Relaxed structures from a DFT study of an O vacancy near the interface of amorphous HfO2 on amorphous InGaZnO4

They can include metastable forms and reference structures, such as a clean host or a free molecule. Learned potentials proposed many of the starting structures, and made any amorphous part.

A periodic cell (Ga20Hf40In20O159Zn20, charge +2), relaxed in r2SCAN:
259
Lattice="11 0 0 0 11 0 0 0 26.3517" pbc="T T T"
O 7.846 1.057 0.082
O 6.035 8.417 0.121
In 1.706 9.336 0.236
O 5.161 0.106 0.495
O 4.366 5.729 0.454
Ga 0.867 4.357 0.725
O 3.421 8.292 0.68
In 9.499 2.19 0.884
O 10.379 5.627 0.902
Zn 5.204 2.04 1.007
O 0.19 7.988 1.124
Zn 6.957 7.527 1.608
O 7.595 9.799 1.562
O 7.177 5.461 1.673
In 4.82 9.591 1.848
O 0.707 10.327 1.843
In 1.863 1.065 1.907
In 9.667 9.574 1.853
O 0.747 2.874 2.006
O 1.832 5.382 2.009
Zn 7.222 0.612 2.106
O 3.643 2.166 2.239
Ga 8.987 5.535 2.234
In 3.614 6.643 2.206
O 8.765 7.477 2.328
O 6.576 2.454 2.393
Ga 0.627 6.786 2.471
O 9.195 0.915 2.671
O 9.207 3.696 2.653
Zn 6.133 4.268 2.813
O 5.345 7.776 2.811
O 3.165 10.456 2.848
Zn 2.92 3.802 2.889
O 1.954 7.847 3.144
O 4.484 4.917 3.47
O 5.817 10.886 3.493
Ga 1.551 9.636 3.557
Zn 4.177 0.943 3.745
O 10.445 5.954 3.662
Zn 8.077 2.526 3.833
In 0.097 3.875 3.802
O 10.314 9.327 3.929
O 1.187 0.644 4.096
In 9.094 7.634 4.512
In 10.136 0.437 4.562
O 2.003 3.988 4.622
O 7.63 6.021 4.569
In 5.781 7.248 4.79
O 3.658 6.878 4.975
Ga 6.778 10.413 4.958
O 6.753 3.281 5.118
O 7.288 8.697 5.056
O 10.187 2.67 5.21
O 8.119 0.709 5.299
O 1.982 9.451 5.441
O 3.73 1.615 5.501
In 3.656 4.864 5.518
Ga 7.234 4.851 5.932
In 1.958 0.586 6.089
Zn 5.407 2.184 6.083
Ga 2.99 8.081 6.143
O 5.613 5.661 6.374
O 5.982 0.079 6.542
O 9.887 7.558 6.48
O 10.85 10.802 6.473
O 4.765 8.521 6.707
Zn 0.334 8.859 6.685
Ga 10.638 3.083 6.939
Ga 7.729 1.09 7.111
O 0.113 4.795 7.386
O 8.348 4.923 7.419
O 1.813 7.512 7.429
Ga 9.786 6.105 7.544
O 0.998 1.912 7.615
O 3.317 4.583 7.578
Ga 4.815 10.121 7.608
O 6.45 2.347 7.748
O 9.183 2.237 7.793
Zn 5.468 6.966 7.794
O 3.022 10.512 7.787
Zn 1.753 5.68 8.015
O 8.32 10.789 8.316
In 10.353 0.472 8.426
O 7.216 7.263 8.654
O 0.425 9.615 8.741
In 7.772 3.572 9.003
Zn 2.054 2.057 9.158
Ga 4.147 4.335 9.213
In 7.703 9.115 9.23
Zn 5.593 1.454 9.35
O 10.37 6.654 9.29
Ga 2.209 9.809 9.295
O 5.433 10.479 9.339
O 4.547 7.483 9.425
O 3.948 2.507 9.538
O 5.899 4.733 9.673
Ga 10.952 8.311 9.954
O 2.626 5.337 10.061
O 7.202 2.008 10.326
O 2.313 0.279 10.367
O 10.175 0.942 10.44
O 9.234 3.936 10.495
In 6.329 6.681 10.537
O 1.846 8.279 10.465
Ga 3.242 7.035 10.604
O 9.372 8.958 10.608
Ga 9.734 5.672 10.752
O 1.432 2.657 10.906
O 6.711 8.948 11.123
In 8.386 0.553 11.311
Ga 5.289 10.153 11.264
O 8.213 6.375 11.507
Zn 0.735 0.569 11.577
In 3.415 1.77 11.613
Ga 1.743 4.319 11.609
O 5.331 0.959 11.774
O 0.218 5.396 11.793
O 4.607 6.676 11.929
Zn 6.433 2.725 12.036
O 3.534 3.854 12.097
In 9.817 3.113 12.381
In 8.589 8.369 12.547
O 0.332 9.894 12.524
O 4.256 9.431 12.584
O 8.017 2.002 12.929
Ga 4.521 5.117 12.888
O 8.247 10.431 13.036
O 6.184 4.327 13.068
O 10.84 1.519 13.168
Ga 1.007 8.393 13.229
O 2.653 0.927 13.329
O 2.042 6.808 13.377
O 10.39 7.462 13.37
Zn 5.436 8.127 13.397
O 1.215 3.873 13.5
Zn 7.751 5.635 13.558
O 7.143 7.461 13.685
O 9.46 4.567 13.833
Zn 10.257 10.732 13.909
Hf 0.269 5.663 14.062
Zn 3.392 10.276 14.155
Hf 1.47 2.084 14.475
Hf 7.492 0.907 14.697
O 4.295 5.502 14.688
O 1.892 8.884 14.811
O 5.707 2.229 15.086
O 4.697 8.255 15.214
Hf 3.017 7.118 15.29
Hf 5.678 4.199 15.429
O 9.041 10.852 15.443
O 0.72 0.31 15.52
O 7.388 5.096 15.506
O 8.491 2.327 15.729
O 6.132 10.794 15.721
O 2.928 2.626 15.815
O 1.659 5.638 15.753
O 10.219 5.974 15.821
O 0.137 2.806 15.883
O 3.426 10.708 16.047
Hf 9.193 4.26 16.161
Hf 4.549 1.257 16.539
Hf 10.075 1.168 16.609
Hf 5.823 9.021 16.762
Hf 1.293 9.727 16.759
O 7.509 8.06 16.912
O 2.394 7.826 17.129
O 10.792 8.238 17.109
O 5.438 4.29 17.351
Hf 0.578 6.382 17.408
Hf 1.783 3.35 17.46
O 10.878 4.325 17.625
O 5.055 7.375 17.841
O 10.514 10.59 17.839
O 8.302 4.665 17.895
O 5.863 1.456 18.045
Hf 9.038 8.763 18.14
Hf 6.726 6.118 18.206
O 9.342 1.989 18.306
O 3.483 2.293 18.252
O 2.295 10.262 18.34
O 2.097 5.158 18.514
O 5.135 9.886 18.524
O 1.036 1.933 18.564
O 7.98 10.419 18.565
Hf 3.543 8.494 19.025
Hf 5.22 3.205 19.177
O 8.094 7.216 19.211
Hf 9.817 3.8 19.299
O 10.576 6.136 19.285
Hf 9.658 0.429 19.66
Hf 2.56 0.841 19.687
O 5.82 5.303 19.725
O 1.661 7.79 19.688
Hf 6.313 0.237 19.761
O 9.976 8.931 19.974
O 6.846 2.514 20.175
O 4.558 1.273 20.365
Hf 1.377 5.785 20.355
O 8.601 4.798 20.503
O 0.515 0.178 20.601
O 2.999 9.932 20.613
O 0.425 4.036 20.678
O 4.264 7.589 20.651
O 9.685 2.223 20.767
O 4.158 3.826 20.796
O 8.102 0.174 20.936
Hf 9.251 6.702 20.912
Hf 0.781 9.131 21.049
O 2.261 2.007 21.369
O 5.977 9.922 21.448
Hf 4.657 5.718 21.612
O 0.154 7.02 21.737
Hf 7.541 3.554 21.754
Hf 0.376 2.253 21.88
O 7.905 7.83 21.871
O 2.532 5.926 21.977
Hf 4.117 2.338 22.332
O 6.501 5.205 22.295
Hf 4.172 9.231 22.265
Hf 7.888 9.781 22.41
O 2.072 8.684 22.601
O 10.062 9.566 22.57
O 4.018 0.229 22.844
O 8.946 5.623 22.843
O 6.153 2.427 22.88
O 5.074 7.391 23.094
O 4.138 4.292 23.221
O 8.702 2.898 23.278
Hf 1.525 6.957 23.45
O 0.593 0.829 23.452
O 0.4 3.418 23.517
Hf 7.238 6.726 23.562
O 8.492 0.122 24.025
O 7.239 8.763 24.128
O 3.242 2.123 24.296
Hf 9.68 4.431 24.354
Hf 10.382 10.435 24.379
O 3.942 9.273 24.515
O 6.096 0.312 24.585
Hf 7.292 1.993 24.59
O 0.084 6.033 24.6
O 2.943 6.344 24.706
Hf 4.101 0.248 24.876
O 5.877 5.849 24.893
O 0.59 8.645 24.886
Hf 1.186 2.079 25.006
Hf 3.991 4.362 25.191
O 8.486 6.335 25.253
Hf 4.568 7.431 25.325
O 8.237 3.595 25.64
O 5.554 3.075 25.743
Hf 7.246 10.032 25.805
O 10.765 0.831 25.92
O 10.739 3.366 25.931
Hf 10.143 7.289 25.864
O 9.276 9.262 25.923
O 2.258 3.691 26.03
O 2.357 0.403 26.122
Zn 6.86 4.843 26.226

A periodic cell (Ga20Hf40In20O159Zn20), relaxed in r2SCAN:
259
Lattice="11 0 0 0 11 0 0 0 26.3517" pbc="T T T"
O 7.875 1.053 0.062
O 6.06 8.402 0.1
In 1.728 9.325 0.237
O 4.385 5.714 0.431
O 5.191 0.088 0.471
Ga 0.878 4.341 0.723
O 3.445 8.275 0.666
In 9.531 2.165 0.896
O 10.391 5.607 0.9
Zn 5.241 2.026 0.997
O 0.216 7.973 1.121
O 7.631 9.786 1.537
Zn 6.994 7.5 1.577
O 7.193 5.427 1.685
In 4.856 9.571 1.826
In 1.892 1.05 1.919
In 9.701 9.564 1.864
O 0.747 10.307 1.852
O 0.765 2.85 1.996
O 1.858 5.369 1.991
Zn 7.265 0.592 2.096
O 3.672 2.158 2.214
In 3.648 6.611 2.198
Ga 9.004 5.518 2.251
O 8.793 7.462 2.313
O 6.628 2.421 2.36
Ga 0.662 6.773 2.47
O 9.251 0.875 2.671
O 9.237 3.669 2.656
O 5.379 7.749 2.771
O 3.211 10.45 2.826
Zn 2.969 3.786 2.905
Zn 6.198 4.211 2.888
O 1.995 7.831 3.132
O 4.527 4.899 3.47
O 5.857 10.853 3.45
O 10.478 5.937 3.65
Ga 1.626 9.621 3.584
Zn 4.234 0.932 3.729
Zn 8.153 2.449 3.848
In 0.12 3.849 3.807
O 10.339 9.299 3.924
O 1.235 0.614 4.113
O 7.699 5.974 4.516
In 9.145 7.61 4.529
In 10.199 0.379 4.61
O 2.02 4.01 4.598
In 5.825 7.172 4.729
Ga 6.828 10.375 4.914
O 6.788 3.26 5.044
O 3.718 6.855 4.956
O 7.302 8.645 5.015
O 10.224 2.635 5.214
O 8.172 0.67 5.267
O 3.764 1.68 5.432
O 2.102 9.446 5.438
In 3.668 4.842 5.558
Ga 7.293 4.806 5.886
In 2.035 0.575 6.123
Zn 5.438 2.167 6.094
Ga 3.027 8.028 6.144
O 5.676 5.618 6.312
O 6.005 0.064 6.443
O 9.917 7.523 6.486
O 10.948 10.712 6.505
O 4.76 8.495 6.785
Zn 0.405 8.787 6.831
Ga 10.672 3.04 6.963
Ga 7.768 1.007 7.115
O 1.808 7.392 7.344
O 0.085 4.76 7.447
O 8.346 4.912 7.401
Ga 4.832 10.169 7.548
O 1.029 1.894 7.618
O 3.33 4.519 7.581
Ga 9.784 6.103 7.595
O 6.486 2.28 7.717
Zn 5.6 6.968 7.717
O 9.224 2.165 7.779
O 3.099 10.691 7.794
Zn 1.756 5.592 8.085
O 8.43 10.633 8.156
In 10.439 0.364 8.453
O 7.206 7.285 8.728
In 7.838 3.492 8.938
O 0.618 9.533 8.866
Zn 2.115 2.078 9.166
O 5.591 10.418 9.229
Ga 4.191 4.553 9.285
O 4.543 6.503 9.264
O 10.248 6.714 9.332
In 7.565 9.196 9.303
Ga 2.516 9.726 9.406
Zn 5.549 1.476 9.457
O 3.965 2.664 9.557
O 6.081 4.461 10.024
O 2.428 5.431 10.075
Ga 10.874 8.374 10.097
O 7.277 1.933 10.247
O 2.317 0.322 10.367
O 10.206 0.938 10.414
Ga 3.123 7.286 10.401
O 9.091 3.986 10.555
In 6.33 6.577 10.578
O 9.258 9.083 10.649
Ga 9.654 5.716 10.78
O 1.428 2.705 10.927
O 1.33 7.895 11.133
O 6.509 8.816 11.135
Ga 5.138 10.095 11.214
In 8.436 0.649 11.366
O 5.242 0.905 11.51
Zn 0.746 0.576 11.576
In 3.417 1.867 11.618
Ga 1.712 4.407 11.572
O 8.192 6.444 11.616
Zn 6.681 3.225 11.719
O 0.03 5.218 11.895
O 4.538 6.806 11.871
O 3.492 3.962 12.117
In 9.865 3.242 12.441
In 8.559 8.451 12.596
O 0.261 9.952 12.588
O 4.186 9.479 12.651
O 7.952 2.173 12.876
Ga 4.452 5.268 12.869
Ga 1.021 8.323 12.996
O 8.038 10.516 13.02
O 6.163 4.517 13.115
O 10.779 1.558 13.178
O 2.641 1.008 13.341
O 10.362 7.471 13.39
Zn 5.415 8.182 13.362
O 2 6.7 13.486
O 1.176 3.905 13.575
Zn 7.745 5.778 13.684
O 7.137 7.6 13.807
O 9.384 4.608 13.973
Zn 10.28 10.737 13.973
Hf 0.233 5.705 14.131
Zn 3.272 10.3 14.145
Hf 1.419 2.125 14.463
Hf 7.417 0.976 14.607
O 4.259 5.535 14.706
O 1.844 8.87 14.741
O 5.649 2.264 15.044
O 4.667 8.261 15.223
Hf 2.977 7.128 15.282
Hf 5.663 4.24 15.378
O 8.964 10.892 15.386
O 0.665 0.326 15.524
O 8.421 2.364 15.713
O 7.337 5.204 15.654
O 6.09 10.842 15.705
O 2.873 2.624 15.838
O 1.647 5.628 15.849
O 0.076 2.806 15.92
O 10.198 6.014 15.909
O 3.365 10.73 16.051
Hf 9.179 4.273 16.187
Hf 4.519 1.275 16.507
Hf 9.992 1.17 16.577
Hf 5.805 9.04 16.715
Hf 1.29 9.741 16.716
O 7.495 8.079 16.905
O 2.38 7.861 17.136
O 10.787 8.265 17.125
O 5.375 4.268 17.314
Hf 0.583 6.414 17.447
Hf 1.76 3.368 17.471
O 10.874 4.341 17.653
O 5.054 7.393 17.834
O 10.473 10.611 17.821
O 5.839 1.466 18.026
O 8.294 4.628 17.95
Hf 6.731 6.112 18.125
Hf 9.022 8.767 18.127
O 9.319 1.993 18.301
O 3.462 2.289 18.257
O 2.249 10.272 18.341
O 5.11 9.902 18.498
O 1.019 1.986 18.643
O 2.104 5.15 18.558
O 7.962 10.423 18.561
Hf 3.537 8.501 18.995
Hf 5.21 3.216 19.139
O 8.101 7.191 19.177
Hf 9.816 3.792 19.304
O 10.577 6.13 19.316
Hf 9.655 0.432 19.642
Hf 6.3 0.244 19.734
Hf 2.548 0.851 19.671
O 5.825 5.302 19.674
O 1.654 7.777 19.682
O 9.965 8.928 19.969
O 6.835 2.506 20.153
O 4.55 1.27 20.361
Hf 1.377 5.772 20.375
O 8.621 4.79 20.538
O 0.503 0.173 20.605
O 4.263 7.593 20.632
O 2.992 9.926 20.602
O 0.417 4.038 20.723
O 9.678 2.214 20.765
O 4.164 3.829 20.782
O 8.096 0.177 20.925
Hf 9.249 6.704 20.901
Hf 0.785 9.125 21.031
O 2.262 2 21.377
O 5.975 9.92 21.431
Hf 4.672 5.721 21.577
Hf 7.53 3.534 21.73
O 0.154 7.027 21.748
O 7.891 7.831 21.849
Hf 0.373 2.242 21.872
O 2.548 5.938 21.982
Hf 4.175 9.225 22.241
Hf 4.12 2.333 22.313
O 6.511 5.204 22.27
Hf 7.892 9.781 22.39
O 2.073 8.691 22.594
O 10.062 9.554 22.565
O 4.024 0.222 22.833
O 6.155 2.418 22.872
O 8.957 5.652 22.864
O 5.082 7.386 23.077
O 4.147 4.287 23.204
O 8.705 2.901 23.259
O 0.603 0.815 23.45
Hf 1.527 6.966 23.45
O 0.4 3.398 23.521
Hf 7.249 6.724 23.553
O 8.509 0.119 24.013
O 7.254 8.762 24.113
O 3.255 2.118 24.288
Hf 9.687 4.423 24.346
Hf 10.393 10.417 24.37
O 3.957 9.265 24.503
O 6.115 0.306 24.566
Hf 7.306 1.994 24.578
O 0.093 6.022 24.602
O 2.951 6.34 24.699
Hf 4.119 0.24 24.862
O 5.89 5.836 24.874
O 0.61 8.631 24.884
Hf 1.196 2.063 25.004
Hf 4.001 4.348 25.172
O 8.484 6.349 25.269
Hf 4.58 7.42 25.309
O 8.237 3.603 25.616
O 5.565 3.062 25.726
Hf 7.268 10.027 25.79
O 10.786 0.808 25.919
O 10.742 3.347 25.931
Hf 10.154 7.273 25.872
O 9.298 9.252 25.908
O 2.261 3.687 26.01
O 2.38 0.391 26.114
Zn 6.858 4.839 26.235

A periodic cell (Ga20Hf40In20O159Zn20, charge +1, net moment 1 μB), relaxed in r2SCAN:
259
Lattice="11 0 0 0 11 0 0 0 26.3517" pbc="T T T"
O 7.838 1.055 0.079
O 6.032 8.406 0.117
In 1.707 9.327 0.234
O 5.154 0.102 0.484
O 4.358 5.727 0.451
Ga 0.857 4.356 0.721
O 3.423 8.288 0.679
In 9.495 2.187 0.89
O 10.359 5.611 0.893
Zn 5.211 2.035 1.018
O 0.194 7.975 1.119
Zn 6.956 7.529 1.617
O 7.577 9.796 1.559
O 7.168 5.454 1.695
In 4.822 9.593 1.849
O 0.713 10.317 1.832
In 1.856 1.062 1.909
In 9.662 9.595 1.852
O 0.737 2.872 1.999
O 1.826 5.385 1.995
Zn 7.234 0.613 2.115
O 3.638 2.165 2.23
Ga 8.981 5.528 2.239
In 3.616 6.64 2.214
O 8.771 7.479 2.31
O 6.589 2.451 2.393
Ga 0.627 6.786 2.474
O 9.23 0.86 2.631
O 9.195 3.678 2.667
O 5.343 7.779 2.811
O 3.163 10.455 2.842
Zn 2.917 3.8 2.884
Zn 6.149 4.26 2.877
O 1.953 7.847 3.139
O 4.473 4.918 3.462
O 5.806 10.895 3.477
O 10.436 5.947 3.648
Ga 1.55 9.636 3.558
Zn 4.165 0.943 3.748
In 0.092 3.87 3.804
Zn 8.066 2.526 3.872
O 10.323 9.329 3.921
O 1.188 0.65 4.083
In 9.095 7.645 4.504
In 10.14 0.438 4.563
O 1.997 4.004 4.607
O 7.622 6.045 4.562
In 5.774 7.289 4.806
Ga 6.771 10.44 4.948
O 3.65 6.893 4.962
O 7.299 8.729 5.017
O 6.699 3.336 5.092
O 8.097 0.776 5.238
O 10.179 2.668 5.209
O 1.99 9.46 5.434
O 3.713 1.636 5.489
In 3.652 4.882 5.511
Ga 7.218 4.885 5.933
In 1.957 0.589 6.094
Zn 5.382 2.198 6.105
Ga 2.993 8.092 6.147
O 5.61 5.707 6.379
O 5.966 0.103 6.516
O 9.911 7.555 6.451
O 10.871 10.821 6.469
O 4.779 8.538 6.677
Zn 0.328 8.876 6.701
Ga 10.636 3.09 6.942
Ga 7.739 1.11 7.086
O 0.111 4.808 7.352
O 8.338 4.953 7.41
O 1.817 7.526 7.431
Ga 9.787 6.123 7.541
O 0.99 1.921 7.616
O 3.302 4.574 7.552
Ga 4.833 10.125 7.61
O 6.458 2.354 7.734
O 9.178 2.256 7.794
Zn 5.522 7.015 7.809
O 3.036 10.512 7.788
Zn 1.747 5.688 8.013
O 8.381 10.706 8.105
In 10.335 0.482 8.446
O 7.244 7.372 8.674
O 0.414 9.623 8.755
In 7.768 3.616 9
Zn 2.053 2.069 9.151
Ga 4.148 4.343 9.186
O 10.391 6.643 9.277
In 7.689 9.234 9.333
Ga 2.211 9.805 9.293
O 5.476 10.473 9.337
Zn 5.609 1.466 9.37
O 4.541 7.537 9.406
O 3.947 2.514 9.511
O 5.892 4.801 9.604
O 2.63 5.346 10.026
Ga 10.96 8.298 9.965
O 7.167 2.127 10.343
O 2.288 0.287 10.359
O 10.113 0.971 10.473
O 9.295 3.944 10.46
In 6.347 6.711 10.525
O 1.854 8.281 10.463
Ga 3.254 7.041 10.576
O 9.394 8.904 10.668
Ga 9.764 5.679 10.764
O 1.423 2.666 10.9
O 6.657 8.855 11.207
In 8.268 0.484 11.287
Ga 5.294 10.139 11.285
O 8.223 6.336 11.525
Zn 0.694 0.556 11.552
In 3.4 1.765 11.596
Ga 1.754 4.33 11.588
O 5.317 0.957 11.742
O 0.273 5.459 11.786
O 4.601 6.667 11.913
O 3.554 3.859 12.047
Zn 6.412 2.717 12.068
In 9.779 3.035 12.316
In 8.595 8.344 12.597
O 4.251 9.426 12.607
O 0.379 9.903 12.554
O 8.001 1.958 12.932
Ga 4.513 5.119 12.88
O 6.171 4.317 13.092
O 8.286 10.404 13.12
O 10.867 1.522 13.187
Ga 1.021 8.388 13.249
O 2.702 0.941 13.352
O 2.058 6.809 13.411
O 10.409 7.459 13.41
Zn 5.451 8.107 13.38
O 1.277 3.886 13.489
Zn 7.772 5.599 13.525
O 7.147 7.418 13.721
O 9.494 4.523 13.791
Zn 10.254 10.73 13.899
Hf 0.284 5.64 14.047
Zn 3.396 10.271 14.166
Hf 1.493 2.098 14.454
Hf 7.549 0.87 14.719
O 4.289 5.485 14.687
O 1.9 8.88 14.84
O 5.745 2.216 15.095
O 4.706 8.229 15.213
Hf 3.023 7.101 15.302
Hf 5.687 4.186 15.412
O 7.406 5.065 15.486
O 9.107 10.848 15.497
O 0.778 0.323 15.562
O 8.55 2.313 15.733
O 6.178 10.785 15.743
O 2.962 2.625 15.815
O 1.67 5.611 15.773
O 10.228 5.957 15.809
O 0.184 2.826 15.879
Hf 9.197 4.252 16.148
O 3.499 10.677 16.064
Hf 4.567 1.26 16.534
Hf 10.141 1.181 16.637
Hf 5.801 9.023 16.755
Hf 1.282 9.708 16.767
O 7.491 8.063 16.922
O 2.384 7.81 17.145
O 10.78 8.225 17.113
O 5.455 4.291 17.347
Hf 1.794 3.352 17.439
Hf 0.571 6.368 17.401
O 10.876 4.314 17.633
O 5.04 7.368 17.847
O 8.304 4.668 17.889
O 10.512 10.576 17.869
O 5.863 1.453 18.056
Hf 9.029 8.765 18.139
Hf 6.715 6.118 18.2
O 9.344 1.985 18.322
O 3.484 2.302 18.261
O 2.301 10.248 18.339
O 1.038 1.897 18.5
O 2.094 5.156 18.52
O 5.135 9.874 18.543
O 7.975 10.416 18.59
Hf 3.536 8.486 19.025
Hf 5.22 3.21 19.174
O 8.086 7.213 19.208
Hf 9.801 3.808 19.298
O 10.571 6.128 19.287
Hf 9.637 0.433 19.669
Hf 2.552 0.837 19.674
O 5.809 5.309 19.724
O 1.655 7.788 19.701
Hf 6.3 0.227 19.767
O 9.964 8.898 19.986
O 6.842 2.523 20.18
O 4.552 1.268 20.368
Hf 1.369 5.779 20.352
O 8.589 4.807 20.504
O 0.5 0.179 20.596
O 2.985 9.933 20.618
O 0.423 4.023 20.668
O 4.255 7.59 20.66
O 9.667 2.231 20.782
O 4.155 3.824 20.796
Hf 9.245 6.713 20.906
O 8.087 0.178 20.952
Hf 0.771 9.13 21.052
O 2.253 2.003 21.357
O 5.968 9.914 21.458
Hf 4.649 5.715 21.613
O 0.146 7.012 21.744
Hf 7.543 3.554 21.76
Hf 0.368 2.253 21.879
O 7.895 7.827 21.876
O 2.523 5.921 21.977
Hf 4.111 2.333 22.327
O 6.492 5.201 22.296
Hf 4.16 9.227 22.267
Hf 7.878 9.778 22.418
O 2.061 8.68 22.605
O 10.055 9.564 22.57
O 4.008 0.227 22.843
O 8.935 5.613 22.847
O 6.145 2.428 22.879
O 5.068 7.386 23.099
O 4.13 4.289 23.22
O 8.69 2.895 23.295
O 0.587 0.825 23.449
Hf 1.513 6.95 23.45
O 0.391 3.417 23.514
Hf 7.23 6.719 23.564
O 8.486 0.115 24.029
O 7.234 8.757 24.133
O 3.234 2.122 24.291
Hf 9.666 4.432 24.366
Hf 10.375 10.432 24.382
O 3.934 9.27 24.516
O 6.09 0.309 24.577
Hf 7.277 1.997 24.598
O 0.074 6.031 24.606
O 2.935 6.339 24.704
Hf 4.093 0.247 24.876
O 5.871 5.838 24.895
O 0.58 8.642 24.887
Hf 1.178 2.074 25.004
Hf 3.984 4.359 25.19
O 8.476 6.332 25.254
Hf 4.563 7.426 25.329
O 5.544 3.066 25.743
O 8.223 3.599 25.653
Hf 7.236 10.03 25.807
O 10.759 0.826 25.916
O 10.73 3.356 25.928
Hf 10.133 7.288 25.872
O 9.27 9.263 25.929
O 2.247 3.69 26.023
O 2.35 0.402 26.115
Zn 6.843 4.844 26.248
